Relaxed structures: AlAs/ZnSe on AlAs(110)

Each layer is strained to the substrate's lattice, and an alloy is one quasirandom cell.

A superlattice of the two layers (Al8As8Se8Zn8), relaxed in r2SCAN:
32
Lattice="4.0058 0 0 0 5.665 0 0 0 31.9625" pbc="T T T"
Al 0 0.017 1.047
As 2.003 4.301 1.005
As 0 1.494 2.999
Al 2.003 2.912 3.012
Al 0 0.073 5.005
As 2.003 4.322 5.018
As 0 1.49 7.007
Al 2.003 2.905 7.018
Al 0 0.073 9.009
As 2.003 4.323 9.02
As 0 1.49 11.008
Al 2.003 2.906 11.022
Al 0 0.081 13.014
As 2.003 4.328 13.027
As 0 1.47 15.019
Al 2.003 2.85 14.977
Zn 0 0.013 16.936
Se 2.003 4.202 17.016
Se 0 1.333 19.013
Zn 2.003 2.741 19.007
Se 2.003 4.172 20.992
Zn 0 5.585 21.006
Se 0 1.341 22.999
Zn 2.003 2.753 22.988
Se 2.003 4.173 24.983
Zn 0 5.585 24.991
Se 0 1.339 26.99
Zn 2.003 2.752 26.976
Se 2.003 4.165 28.971
Zn 0 5.573 28.977
Se 0 1.369 30.969
Zn 2.003 2.845 31.049
